Relaxed crystal structures

ZnTiF6 (R-3), relaxed in r2SCAN+U:
{"group": "R-3", "cell": {"a": 5.15, "c": 13.529}, "sites": [["Zn", "3a", 0, 0, 0], ["Ti", "3b", 0, 0, 0.5], ["F", "18f", 0.2795, 0.9331, 0.0865]]}

MgTiF6 (R-3), relaxed in r2SCAN+U:
{"group": "R-3", "cell": {"a": 5.245, "c": 13.352}, "sites": [["Mg", "3a", 0, 0, 0], ["Ti", "3b", 0, 0, 0.5], ["F", "18f", 0.2517, 0.9085, 0.0857]]}

Cu2TiF6 (P-31m), relaxed in r2SCAN+U:
{"group": "P-31m", "cell": {"a": 5.08, "c": 4.744}, "sites": [["Ti", "1a", 0, 0, 0], ["Cu", "2d", "1/3", "2/3", 0.5], ["F", "6k", 0.3046, 0, 0.2344]]}

TiSiF6 (R-3), relaxed in r2SCAN+U:
{"group": "R-3", "cell": {"a": 5.023, "c": 13.244}, "sites": [["Ti", "3a", 0, 0, 0], ["Si", "3b", 0, 0, 0.5], ["F", "18f", 0.3077, 0.9282, 0.093]]}
